Relaxed structures from a DFT study of an ordered monolayer of the phosphonic acid C12H11O3P (R-PO(OH)2 → RPO3H* + H*, R = biphenyl-4-yl, H* on a surface anion) on bare monoclinic HfO2(001)

They can include metastable forms, forms that only their symmetry keeps from distorting, and reference structures, such as a clean host or a free molecule. Many lattices were held, and may come from another functional. Learned potentials proposed many of the starting structures, and made any amorphous part.

A slab (24 C, 22 H, 16 Hf, 38 O and 2 P atoms), relaxed in rev-vdW-DF2 with the first 12 atoms held:
102
Lattice="-5.0895 5.1842 0 -5.0895 -5.1842 0 0 0 42" pbc="T T F"
O -6.136 -1.498 1
O -6.136 3.686 1
O -8.889 1.035 1.263
O -3.799 1.035 1.263
Hf -7.373 -0.235 1.895
Hf -2.283 -0.235 1.895
Hf -4.983 -2.785 2.099
Hf -4.983 2.399 2.099
O -8.629 -1.515 2.667
O -3.539 -1.515 2.667
O -6.546 1.299 2.998
O -1.456 1.299 2.998
O -6.243 -1.22 3.575
O -6.243 3.964 3.575
O -4.22 -3.582 3.999
O -4.219 1.602 3.999
Hf -7.702 -2.376 4.465
Hf -2.613 -2.376 4.466
Hf -5.428 0.22 4.828
Hf -0.339 0.22 4.828
O -8.933 -1.006 5.29
O -3.844 -1.008 5.291
O -6.996 1.301 5.743
O -1.906 1.301 5.743
O -6.573 -1.338 6.161
O -1.485 -1.338 6.162
O -4.652 -4.216 6.681
O -4.651 0.968 6.68
Hf -8.104 -0.228 7.107
Hf -3.015 -0.227 7.107
Hf -5.866 -2.811 7.473
Hf -5.868 2.372 7.473
O -4.24 -1.624 7.938
O -4.241 3.558 7.934
O -7.425 1.317 8.369
O -2.332 1.316 8.369
O -6.989 -1.236 8.799
O -1.899 -1.237 8.804
O -5.094 -3.6 9.321
O -5.093 1.581 9.317
Hf -3.426 -2.452 9.738
Hf -3.428 2.731 9.733
Hf -6.213 0.155 10.159
Hf -1.126 0.16 10.158
O -4.585 -1.003 10.617
O -4.586 4.183 10.609
H -8.738 0.226 10.818
H -3.65 0.23 10.83
O -8.041 0.967 10.839
O -2.952 0.97 10.84
O -7.129 -1.789 11.373
O -2.042 -1.793 11.387
O -5.76 -3.912 11.956
O -5.756 1.269 11.951
H -4.774 -1.267 12.244
H -4.76 3.909 12.22
P -6.374 -2.613 12.49
P -6.36 2.569 12.495
O -5.228 3.526 13.041
O -5.253 -1.653 13.056
H -3.11 0.393 13.123
H -8.357 0.525 13.087
C -7.362 2.244 13.938
C -2.323 2.248 13.905
C -3.126 1.1 13.952
C -8.262 1.169 13.96
C -7.446 -2.041 14.985
H -6.825 -1.142 14.968
H -4.582 -0.029 15.015
C -3.954 0.864 15.042
C -2.145 -2.134 15.08
H -1.442 -1.3 15.08
H -9.714 0.066 15.075
C -9.036 0.923 15.088
C -3.977 1.735 16.148
C -3.161 2.882 16.089
C -3.82 -3.471 16.242
C -2.901 -2.406 16.217
H -1.254 0.667 16.399
H -5.103 -0.671 16.825
H -8.206 -1.61 16.933
H -2.779 -1.771 17.097
C -5.893 -4.335 17.379
C -4.755 1.406 17.368
C -4.607 -3.771 17.46
C -5.245 0.101 17.583
H -4.634 3.389 18.254
C -4.955 2.354 18.39
H -2.54 0.151 18.456
C -1.531 0.563 18.535
C -4.076 -3.505 18.734
H -3.07 -3.092 18.82
C -5.87 -0.251 18.779
H -6.221 -1.278 18.92
C -5.569 1.999 19.59
C -6.018 0.692 19.798
C -0.987 0.827 19.794
C -4.798 -3.8 19.889
H -5.699 2.757 20.367
H -6.494 0.413 20.741
H -1.562 0.604 20.697
H -4.36 -3.594 20.868

A slab (24 C, 22 H, 16 Hf, 38 O and 2 P atoms), relaxed in rev-vdW-DF2 with the first 12 atoms held:
102
Lattice="10.179 0 0 0 5.1842 0 0 0 42" pbc="T T F"
O 4.043 3.686 1
O 9.132 3.686 1
O 1.29 1.035 1.263
O 6.38 1.035 1.263
Hf 2.806 4.949 1.895
Hf 7.896 4.949 1.895
Hf 0.106 2.399 2.099
Hf 5.196 2.399 2.099
O 1.55 3.67 2.667
O 6.64 3.67 2.667
O 3.633 1.3 2.998
O 8.723 1.3 2.998
O 3.939 3.97 3.571
O 9.033 3.967 3.564
O 0.864 1.606 4.005
O 5.939 1.628 4.033
Hf 2.483 2.802 4.457
Hf 7.578 2.808 4.461
Hf 4.754 0.207 4.839
Hf 9.835 0.217 4.83
O 6.378 4.221 5.246
O 1.256 4.188 5.267
O 3.178 1.293 5.748
O 8.259 1.295 5.756
O 3.613 3.821 6.143
O 8.72 3.833 6.141
O 0.429 0.957 6.693
O 5.469 0.861 6.768
Hf 7.182 4.932 7.098
Hf 2.079 4.957 7.078
Hf 4.306 2.363 7.478
Hf 9.398 2.373 7.483
O 6.036 3.404 7.789
O 0.862 3.551 7.909
O 2.753 1.272 8.392
O 7.871 1.274 8.4
O 3.204 3.932 8.753
O 8.308 3.943 8.776
O 10.177 1.642 9.36
O 4.997 1.732 9.443
Hf 1.64 2.822 9.747
Hf 6.75 2.759 9.717
Hf 3.927 0.175 10.062
Hf 9.013 0.202 10.14
O 5.624 4.293 10.297
O 0.502 4.273 10.588
H 6.494 0.254 10.758
O 7.186 1.009 10.869
O 2.209 1.178 10.939
H 1.507 0.459 10.962
O 8.143 3.415 11.356
O 2.996 3.71 11.365
O 9.463 1.247 11.979
H 0.304 3.935 12.18
O 4.385 0.308 12.317
P 8.886 2.579 12.466
P 3.732 4.148 12.665
H 4.585 2.083 12.811
O 10.052 3.497 12.999
O 4.78 3.035 13.054
H 7.005 0.457 13.254
H 1.772 1.011 13.364
C 7.859 2.335 13.911
C 7.019 1.22 14.035
C 2.664 4.347 14.078
C 1.793 0.261 14.161
C 7.859 3.299 14.931
H 8.527 4.16 14.864
C 6.165 1.105 15.129
H 3.351 2.551 15.076
C 2.666 3.401 15.112
H 5.521 0.225 15.178
C 0.927 0.385 15.241
H 0.261 1.25 15.259
C 7.008 3.169 16.024
C 6.12 2.082 16.142
C 1.799 3.535 16.189
C 0.898 4.615 16.278
H 4.11 0.224 16.548
H 9.078 1.298 16.662
H 7.043 3.95 16.786
H 1.837 2.769 16.966
C 5.179 1.975 17.289
C 4.204 0.959 17.351
C 10.144 4.741 17.428
C 9.172 0.576 17.476
C 3.326 0.863 18.431
C 5.223 2.893 18.357
H 5.956 3.702 18.362
H 2.588 0.059 18.451
H 0.747 3.033 18.528
C 0.015 3.842 18.513
C 8.297 0.689 18.556
H 7.56 1.494 18.567
C 4.344 2.8 19.434
C 3.389 1.782 19.48
C 9.315 3.951 19.588
C 8.359 4.969 19.618
H 4.404 3.537 20.239
H 2.699 1.704 20.324
H 9.375 3.228 20.405
H 7.669 5.059 20.461

A slab (24 C, 22 H, 16 Hf, 38 O and 2 P atoms), relaxed in rev-vdW-DF2 with the first 12 atoms held:
102
Lattice="-5.0895 5.1842 0 -5.0895 -5.1842 0 0 0 42" pbc="T T F"
O -6.136 -1.498 1
O -6.136 3.686 1
O -8.889 1.035 1.263
O -3.799 1.035 1.263
Hf -7.373 -0.235 1.895
Hf -2.283 -0.235 1.895
Hf -4.983 -2.785 2.099
Hf -4.983 2.399 2.099
O -8.629 -1.515 2.667
O -3.539 -1.515 2.667
O -6.546 1.299 2.998
O -1.456 1.299 2.998
O -6.243 -1.221 3.574
O -6.246 3.965 3.58
O -4.218 -3.583 3.995
O -4.215 1.599 3.993
Hf -7.703 -2.374 4.465
Hf -2.618 -2.372 4.468
Hf -5.429 0.223 4.825
Hf -0.342 0.226 4.829
O -8.936 -1.006 5.287
O -3.849 -1.009 5.296
O -6.992 1.31 5.749
O -1.903 1.311 5.749
O -6.571 -1.327 6.16
O -1.49 -1.326 6.175
O -4.639 -4.204 6.669
O -4.64 0.979 6.663
Hf -8.109 -0.232 7.107
Hf -3.022 -0.229 7.119
Hf -5.859 -2.806 7.47
Hf -5.873 2.365 7.467
O -4.236 -1.621 7.949
O -4.248 3.557 7.923
O -7.41 1.293 8.393
O -2.305 1.295 8.39
O -6.995 -1.263 8.791
O -1.902 -1.259 8.846
O -5.059 -3.612 9.288
O -5.06 1.544 9.259
Hf -3.452 2.728 9.73
Hf -3.435 -2.446 9.782
Hf -6.228 0.168 10.118
Hf -1.124 0.195 10.142
O -4.617 -1.008 10.607
O -4.619 4.188 10.576
H -8.717 0.238 10.888
H -3.638 0.249 10.909
O -8.015 0.965 10.885
O -2.932 0.969 10.877
O -7.238 -1.774 11.369
O -2.1 -1.817 11.508
O -5.622 1.324 11.831
O -5.681 -3.78 11.885
H -4.901 -1.126 12.193
H -4.72 3.935 12.172
P -6.421 -2.563 12.453
P -6.278 2.543 12.486
O -5.418 -1.468 13.007
O -5.162 3.542 13.004
H -1.492 0.093 13.768
H -3.8 -2.145 13.856
C -2.194 2.133 13.939
C -7.009 2 14.028
H -8.068 -1.088 14.436
C -2.023 0.816 14.39
C -3.18 -2.788 14.47
H -5.236 0.836 14.509
C -7.92 -2.117 14.771
C -6.213 1.185 14.853
C -3.657 -3.199 15.713
C -2.453 0.448 15.661
H -4.651 -2.872 16.032
H -2.26 -0.572 16.002
C -3.272 2.687 16.035
C -6.678 0.808 16.109
C -3.071 1.378 16.517
C -7.95 1.204 16.567
H -6.055 0.167 16.738
H -3.788 3.423 16.658
H -5.421 -4.525 17.333
H -3.704 -1.119 17.424
C -8.43 0.831 17.917
C -3.462 0.986 17.891
C -4.708 -4.583 18.16
C -3.735 -0.359 18.208
H -3.309 2.988 18.722
H -6.467 0.922 18.835
C -3.537 1.938 18.924
C -7.531 0.724 18.993
C -5.164 -4.907 19.438
C -4.057 -0.744 19.509
H -1.139 0.096 19.603
H -4.264 -1.797 19.724
C -3.862 1.553 20.226
C -7.988 0.403 20.271
C -9.349 0.182 20.5
C -4.117 0.213 20.526
H -3.904 2.312 21.011
H -7.272 0.335 21.094
H -9.706 -0.064 21.503
H -4.362 -0.086 21.548

A slab (24 C, 22 H, 16 Hf, 38 O and 2 P atoms), relaxed in rev-vdW-DF2 with the first 12 atoms held:
102
Lattice="-5.0895 5.1842 0 -5.0895 -5.1842 0 0 0 42" pbc="T T F"
O -6.136 -1.498 1
O -6.136 3.686 1
O -8.889 1.035 1.263
O -3.799 1.035 1.263
Hf -7.373 -0.235 1.895
Hf -2.283 -0.235 1.895
Hf -4.983 -2.785 2.099
Hf -4.983 2.399 2.099
O -8.629 -1.515 2.667
O -3.539 -1.515 2.667
O -6.546 1.299 2.998
O -1.456 1.299 2.998
O -6.233 -1.213 3.561
O -6.234 3.971 3.561
O -4.244 -3.553 4.037
O -4.243 1.631 4.037
Hf -7.685 -2.381 4.455
Hf -2.596 -2.381 4.456
Hf -5.428 0.204 4.84
Hf -0.339 0.204 4.84
O -8.883 -0.956 5.233
O -3.793 -0.956 5.234
O -7.009 1.289 5.756
O -1.92 1.289 5.756
O -6.542 -1.371 6.125
O -1.453 -1.371 6.126
O -4.715 -4.329 6.774
O -4.714 0.856 6.774
Hf -8.085 -0.246 7.077
Hf -2.995 -0.245 7.078
Hf -5.868 -2.814 7.483
Hf -5.869 2.37 7.484
O -4.129 -1.783 7.78
O -4.13 3.402 7.779
O -7.409 1.26 8.403
O -2.32 1.26 8.404
O -6.938 -1.241 8.727
O -1.849 -1.241 8.731
O -5.176 -3.407 9.478
O -5.177 1.778 9.479
Hf -3.432 -2.36 9.721
Hf -3.433 2.824 9.719
Hf -6.252 0.192 10.058
Hf -1.163 0.194 10.059
O -4.516 -0.798 10.274
O -4.515 4.388 10.274
H -8.674 0.428 10.852
H -3.584 0.431 10.857
O -7.985 1.172 10.948
O -2.898 1.174 10.949
O -7.181 -1.503 11.315
O -2.101 -1.498 11.325
O -0.731 0.243 12.342
O -5.821 0.236 12.351
P -6.477 -1.119 12.643
P -1.384 -1.113 12.646
H -5.671 -3.204 12.771
H -5.667 1.987 12.77
O -5.442 -2.259 13.023
O -5.431 2.932 13.012
H -8.451 0.871 13.287
H -3.384 0.85 13.302
C -7.578 -0.962 14.04
C -2.455 -0.949 14.065
C -8.441 0.143 14.103
C -3.34 0.138 14.13
H -6.91 -2.752 15.058
C -7.583 -1.892 15.087
C -2.39 -1.846 15.14
H -6.786 2.495 15.103
H -4.873 -4.023 15.194
C -9.292 0.3 15.191
C -4.148 0.311 15.248
H -4.806 1.182 15.287
C -8.42 -1.713 16.183
C -3.193 -1.657 16.26
C -9.293 -0.61 16.265
C -4.088 -0.574 16.339
H -6.553 0.605 16.5
H -5.425 -3.462 17.044
H -3.267 2.754 17.005
H -3.124 -2.368 17.087
C -4.914 -0.35 17.549
C -6.16 0.3 17.473
C -5.025 4.812 17.476
C -5.57 -4.286 17.747
H -4.864 2.785 18.248
C -5.23 3.798 18.431
H -7.902 1.001 18.539
C -6.925 0.517 18.619
C -4.467 -0.777 18.812
H -3.493 -1.26 18.903
C -1.172 1.153 18.931
H -6.656 -3.029 19.118
C -5.91 4.054 19.62
C -6.464 0.093 19.867
C -1.332 0.143 19.883
C -5.229 -0.555 19.958
H -6.046 3.244 20.342
H -7.069 0.26 20.762
H -1.865 0.345 20.815
H -4.855 -0.891 20.929

A slab (24 C, 22 H, 24 Hf, 54 O and 2 P atoms), relaxed in rev-vdW-DF2 with the first 18 atoms held:
126
Lattice="-10.179 5.1842 0 -5.0895 -5.1842 0 0 0 42" pbc="T T F"
O -11.226 -1.498 1
O -6.136 -1.498 1
O -11.226 3.686 1
O -13.978 1.035 1.263
O -8.889 1.035 1.263
O -3.799 1.035 1.263
Hf -12.462 -0.235 1.895
Hf -7.373 -0.235 1.895
Hf -2.283 -0.235 1.895
Hf -4.983 -2.785 2.099
Hf -10.072 2.399 2.099
Hf -4.983 2.399 2.099
O -8.629 -1.515 2.667
O -3.539 -1.515 2.667
O -8.629 3.67 2.667
O -6.546 -3.885 2.998
O -11.635 1.299 2.998
O -6.546 1.299 2.998
O -11.326 -1.224 3.573
O -6.246 -1.21 3.569
O -11.322 3.971 3.553
O -4.236 -3.563 4.025
O -9.314 1.609 4.014
O -4.233 1.614 4.015
Hf -2.598 -2.379 4.443
Hf -7.694 -2.381 4.461
Hf -7.692 2.804 4.47
Hf -5.425 -4.978 4.835
Hf -10.498 0.196 4.834
Hf -5.449 0.228 4.831
O -3.834 -0.975 5.238
O -8.89 4.219 5.249
O -8.912 -1.012 5.294
O -12.085 1.282 5.743
O -7.012 -3.897 5.762
O -7.023 1.288 5.767
O -6.563 -1.362 6.141
O -1.477 -1.37 6.088
O -11.632 -1.365 6.166
O -4.696 -4.285 6.747
O -9.745 0.922 6.698
O -4.688 0.95 6.723
Hf -3.032 -0.244 7.041
Hf -13.158 -0.222 7.086
Hf -8.063 -0.21 7.109
Hf -10.964 2.349 7.434
Hf -5.9 -2.828 7.486
Hf -5.832 2.401 7.558
O -4.228 -1.704 7.828
O -9.276 3.484 7.801
O -9.281 -1.611 7.963
O -7.48 -3.915 8.418
O -12.511 1.319 8.375
O -7.381 1.291 8.473
O -1.891 -1.249 8.618
O -6.928 -1.232 8.739
O -12.063 -1.183 8.795
O -10.187 1.633 9.333
O -5.237 -3.499 9.449
O -5.036 1.7 9.423
Hf -3.493 -2.423 9.69
Hf -8.56 2.846 9.659
Hf -8.417 -2.405 9.758
Hf -1.232 0.041 10.006
Hf -6.134 0.136 10.168
Hf -11.379 0.29 10.227
O -9.68 4.318 10.38
O -4.491 -0.861 10.463
O -9.644 -0.883 10.624
H -13.918 0.272 10.733
O -13.227 1.034 10.794
O -1.996 -1.729 11.106
O -2.67 1.143 11.084
O -7.976 1.328 11.108
H -9.068 -0.366 11.234
O -7.188 -1.4 11.256
H -3.408 0.502 11.277
O -7.095 3.566 11.376
O -11.006 1.367 12.006
O -5.741 1.358 12.025
H -6.904 -1.841 12.077
P -7.037 2.175 12.086
P -11.572 2.759 12.462
H -13.627 0.536 13.03
O -10.613 3.703 13.094
C -3.749 -3.705 13.483
C -2.896 -2.593 13.465
H -7.756 -3.407 13.565
H -8.64 0.322 13.628
C -7.763 2.312 13.697
H -5.649 -4.515 14.027
C -5.018 -3.621 14.053
C -3.313 -1.423 14.126
H -12.119 -0.865 14.077
H -2.647 -0.558 14.157
C -8.589 1.277 14.16
C -7.692 3.516 14.415
C -7.922 -2.891 14.516
H -4.959 1.96 14.456
C -5.463 -2.43 14.655
C -4.571 -1.344 14.716
C -9.22 -2.788 15.019
C -6.833 -2.325 15.204
H -4.882 -0.41 15.192
C -9.434 1.501 15.239
H -10.147 0.722 15.515
C -8.518 3.718 15.513
C -9.468 2.748 15.888
H -13.568 -0.509 16.038
C -9.453 -2.129 16.23
H -0.422 -0.014 16.302
C -7.084 -1.655 16.414
H -10.471 -2.055 16.624
C -10.565 3.068 16.825
C -8.379 -1.566 16.925
C -0.884 -0.802 16.901
H -6.248 -1.223 16.97
H -10.836 1.044 17.551
C -11.213 2.069 17.574
C -1.998 -0.499 17.682
H -2.379 0.526 17.702
H -8.55 -1.052 17.874
C -2.638 -1.505 18.409
C -12.327 2.371 18.357
H -12.817 1.581 18.93
H -3.517 -1.273 19.015

A slab (24 C, 22 H, 24 Hf, 54 O and 2 P atoms), relaxed in rev-vdW-DF2 with the first 18 atoms held:
126
Lattice="-10.179 5.1842 0 -5.0895 -5.1842 0 0 0 42" pbc="T T F"
O -11.226 -1.498 1
O -6.136 -1.498 1
O -11.226 3.686 1
O -13.978 1.035 1.263
O -8.889 1.035 1.263
O -3.799 1.035 1.263
Hf -12.462 -0.235 1.895
Hf -7.373 -0.235 1.895
Hf -2.283 -0.235 1.895
Hf -4.983 -2.785 2.099
Hf -10.072 2.399 2.099
Hf -4.983 2.399 2.099
O -8.629 -1.515 2.667
O -3.539 -1.515 2.667
O -8.629 3.67 2.667
O -6.546 -3.885 2.998
O -11.635 1.299 2.998
O -6.546 1.299 2.998
O -11.318 -1.204 3.544
O -6.243 -1.232 3.578
O -11.325 3.968 3.562
O -4.211 -3.586 3.986
O -9.327 1.639 4.028
O -4.255 1.63 4.066
Hf -2.598 -2.381 4.446
Hf -7.681 2.808 4.444
Hf -7.706 -2.37 4.492
Hf -5.422 -4.962 4.825
Hf -10.513 0.217 4.815
Hf -5.447 0.182 4.859
O -8.875 -0.905 5.24
O -3.818 -1.008 5.269
O -8.91 4.184 5.275
O -12.067 1.312 5.727
O -7.005 -3.898 5.78
O -7.016 1.308 5.764
O -11.62 -1.344 6.075
O -1.451 -1.336 6.139
O -6.572 -1.363 6.171
O -4.614 -4.197 6.641
O -4.756 0.774 6.769
O -9.801 0.886 6.809
Hf -13.106 -0.149 7.031
Hf -3.019 -0.258 7.101
Hf -8.176 -0.315 7.17
Hf -5.903 2.335 7.398
Hf -5.846 -2.837 7.492
Hf -10.864 2.477 7.497
O -9.13 -2.037 7.596
O -4.168 -1.709 7.919
O -9.257 3.684 7.94
O -12.371 1.329 8.397
O -7.451 1.265 8.409
O -7.399 -3.966 8.482
O -11.957 -1.189 8.61
O -1.83 -1.271 8.731
O -6.858 -1.349 8.798
O -4.927 -3.661 9.267
O -5.237 1.744 9.361
O -10.125 1.953 9.483
O -9.215 -0.581 9.589
Hf -8.593 -2.474 9.654
Hf -3.419 -2.407 9.802
Hf -8.409 3.003 9.789
Hf -11.066 0.25 9.879
Hf -1.005 0.049 10.035
Hf -6.432 0.231 9.983
O -4.419 -0.537 10.272
O -9.517 4.375 10.687
O -7.031 -3.443 11.023
O -12.595 1.271 10.963
O -11.798 -1.447 11.086
O -7.797 1.373 11.086
H -4.08 -0.391 11.184
O -2.18 -1.192 11.309
H -13.235 0.703 11.446
H -8.516 0.834 11.515
O -9.49 -2.427 11.668
O -6.692 -1.051 11.672
O -4.694 -2.738 11.766
P -6.179 -2.478 11.978
H -1.8 -1.791 11.977
O -10.17 0.055 12.025
P -10.581 -1.432 12.099
H -5.611 1.178 13.454
H -5.568 -4.8 13.601
C -6.7 -2.947 13.621
C -11.258 -1.925 13.677
H -7.943 -1.21 13.924
C -6.18 1.905 14.04
C -6.355 -4.224 14.098
H -11.958 0.062 14.169
C -7.67 -2.2 14.299
C -11.963 -0.994 14.455
C -6.917 1.484 15.142
C -1.969 0.399 15.159
C -8.35 -2.756 15.379
H -6.902 0.431 15.433
H -1.725 -0.612 15.496
H -3.957 -1.419 15.595
C -7.605 3.764 15.563
C -3.022 1.102 15.777
H -9.155 -2.193 15.856
H -9.229 0.207 15.919
C -7.662 2.401 15.904
H -13.269 -0.692 16.142
C -4.362 -0.885 16.46
C -3.947 0.434 16.716
C -9.25 0.737 16.875
H -5.665 -2.51 17.015
C -8.505 1.92 17.02
C -5.334 -1.495 17.252
H -10.626 -0.655 17.776
C -4.523 1.119 17.8
C -10.043 0.259 17.917
H -4.205 2.142 18.021
C -8.589 2.619 18.234
C -5.905 -0.8 18.32
H -8.01 3.537 18.369
C -5.49 0.506 18.595
H -6.678 -1.27 18.932
C -10.105 0.956 19.127
C -9.379 2.14 19.28
H -5.933 1.053 19.431
H -10.725 0.583 19.946
H -9.425 2.691 20.221

A slab (24 C, 22 H, 24 Hf, 54 O and 2 P atoms), relaxed in rev-vdW-DF2 with the first 18 atoms held:
126
Lattice="-10.179 5.1842 0 -5.0895 -5.1842 0 0 0 42" pbc="T T F"
O -11.226 -1.498 1
O -6.136 -1.498 1
O -11.226 3.686 1
O -13.978 1.035 1.263
O -8.889 1.035 1.263
O -3.799 1.035 1.263
Hf -12.462 -0.235 1.895
Hf -7.373 -0.235 1.895
Hf -2.283 -0.235 1.895
Hf -4.983 -2.785 2.099
Hf -10.072 2.399 2.099
Hf -4.983 2.399 2.099
O -8.629 -1.515 2.667
O -3.539 -1.515 2.667
O -8.629 3.67 2.667
O -6.546 -3.885 2.998
O -11.635 1.299 2.998
O -6.546 1.299 2.998
O -11.343 -1.21 3.585
O -6.24 -1.215 3.562
O -11.333 3.954 3.584
O -4.209 -3.596 3.987
O -9.314 1.605 4.003
O -4.228 1.615 4.002
Hf -7.707 -2.364 4.452
Hf -2.61 -2.385 4.472
Hf -7.705 2.805 4.474
Hf -5.412 -4.975 4.82
Hf -10.534 0.235 4.837
Hf -5.44 0.231 4.825
O -8.941 -0.982 5.276
O -3.832 -0.986 5.26
O -8.946 4.139 5.326
O -6.978 -3.884 5.716
O -12.1 1.292 5.755
O -7.011 1.304 5.766
O -6.587 -1.329 6.112
O -1.478 -1.356 6.205
O -11.664 -1.344 6.178
O -4.615 -4.209 6.639
O -9.753 0.997 6.714
O -4.661 0.977 6.676
Hf -13.176 -0.229 7.122
Hf -8.131 -0.229 7.094
Hf -3.024 -0.227 7.083
Hf -5.852 -2.81 7.387
Hf -5.88 2.373 7.512
Hf -10.936 2.394 7.566
O -9.325 -1.655 7.896
O -4.273 -1.587 7.86
O -9.348 3.63 8.055
O -7.388 -3.876 8.321
O -12.479 1.277 8.404
O -7.465 1.289 8.437
O -6.957 -1.277 8.701
O -12.047 -1.238 8.827
O -1.928 -1.242 8.873
O -5.041 -3.622 9.212
O -5.081 1.562 9.335
O -10.104 1.598 9.447
Hf -8.489 -2.52 9.709
Hf -3.491 -2.414 9.717
Hf -8.463 2.755 9.793
Hf -6.174 0.023 10.038
Hf -1.219 0.322 10.088
Hf -11.437 0.302 10.238
O -9.613 -0.973 10.514
O -4.558 -0.995 10.638
O -2.833 1.117 10.821
O -10.056 4.034 10.796
O -12.64 1.695 10.983
O -7.442 1.295 11.066
O -7.077 -1.622 11.304
O -12.691 -1.223 11.312
H -9.427 -0.785 11.462
H -9.624 4.359 11.615
O -5.604 -3.741 11.868
H -7.017 1.726 11.909
P -6.347 -2.51 12.398
H -4.722 -1.157 12.381
O -10.949 -0.009 12.421
P -11.894 -1.196 12.72
O -6.262 2.6 12.954
O -5.309 -1.532 13.11
H -13.213 1.325 13.424
H -2.173 0.172 13.642
C -7.545 -2.867 13.661
H -8.071 -0.769 13.881
C -13.066 -0.758 14
C -13.564 0.552 14.113
C -2.739 1.008 14.064
C -8.266 -1.795 14.211
H -8.036 2.419 14.803
C -8.446 3.429 14.871
C -3.74 0.774 15
C -4.353 -4.34 15.07
H -4.763 -3.328 15.114
C -9.263 -2.039 15.147
H -3.947 -0.25 15.313
H -9.858 -1.201 15.52
H -6.142 -0.313 15.607
C -4.477 1.835 15.553
C -9.41 3.733 15.826
C -9.938 5.034 15.936
C -6.346 0.404 16.407
C -5.577 1.577 16.504
H -9.74 2.952 16.514
H -11.884 3.36 16.839
C -0.822 0.153 16.92
H -5.319 -2.969 17.227
H -7.981 -0.751 17.193
C -1.756 -0.831 17.293
C -7.395 0.164 17.296
C -6.039 -3.75 17.486
C -5.895 2.5 17.515
H -10.39 -1.773 17.621
C -2.778 -0.546 18.198
C -7.698 1.09 18.297
C -7.058 -3.467 18.394
C -6.943 2.262 18.402
H -3.501 -1.322 18.462
H -7.129 -2.466 18.828
C -2.89 0.731 18.752
H -8.52 0.902 18.992
H -7.172 2.992 19.181
H -3.696 0.957 19.453

A slab (24 Hf and 48 O atoms), relaxed in rev-vdW-DF2 with the first 18 atoms held:
72
Lattice="-10.179 5.1842 0 -5.0895 -5.1842 0 0 0 42" pbc="T T F"
O -11.226 -1.498 1
O -6.136 -1.498 1
O -11.226 3.686 1
O -13.978 1.035 1.263
O -8.889 1.035 1.263
O -3.799 1.035 1.263
Hf -12.462 -0.235 1.895
Hf -7.373 -0.235 1.895
Hf -2.283 -0.235 1.895
Hf -4.983 -2.785 2.099
Hf -10.072 2.399 2.099
Hf -4.983 2.399 2.099
O -8.629 -1.515 2.667
O -3.539 -1.515 2.667
O -8.629 3.67 2.667
O -6.546 -3.885 2.998
O -11.635 1.299 2.998
O -6.546 1.299 2.998
O -11.338 -1.23 3.625
O -6.258 -1.211 3.574
O -11.339 3.958 3.575
O -4.189 -3.62 3.947
O -9.293 1.554 3.969
O -4.216 1.586 3.991
Hf -2.617 -2.393 4.442
Hf -7.72 -2.373 4.477
Hf -7.693 2.756 4.492
Hf -5.423 -4.95 4.791
Hf -5.464 0.236 4.835
Hf -10.463 0.191 4.851
O -3.893 -1.054 5.309
O -8.964 4.122 5.305
O -8.994 -1.115 5.439
O -6.971 -3.891 5.696
O -7.074 1.191 5.666
O -12.045 1.266 5.708
O -6.569 -1.343 6.129
O -1.52 -1.362 6.151
O -11.674 -1.413 6.301
O -4.54 -4.106 6.565
O -9.657 1.071 6.658
O -4.614 1.093 6.703
Hf -13.181 -0.208 7.02
Hf -3.083 -0.277 7.087
Hf -8.048 -0.192 7.172
Hf -5.882 -2.83 7.422
Hf -10.958 2.385 7.424
Hf -5.675 2.452 7.795
O -9.477 3.797 7.994
O -4.451 -1.397 8.092
O -2.16 1.082 8.253
O -12.388 1.209 8.287
O -9.52 -1.135 8.394
O -7.122 1.15 8.399
O -7.01 -1.492 8.647
O -1.925 -1.414 8.833
O -12.184 -1.346 9.048
O -4.975 -3.666 9.273
O -9.973 1.625 9.306
O -4.83 1.668 9.522
Hf -3.303 -2.662 9.798
Hf -5.651 -0.218 9.764
Hf -8.874 3.163 9.762
Hf -11.098 0.121 10.002
Hf -1.322 0.328 9.996
Hf -8.41 -1.926 10.239
O -4.12 -1.127 10.711
O -10.019 4.304 10.774
O -12.432 1.249 10.924
O -7.428 -3.532 10.972
O -7.141 -0.501 10.962
O -9.966 -0.974 11.111
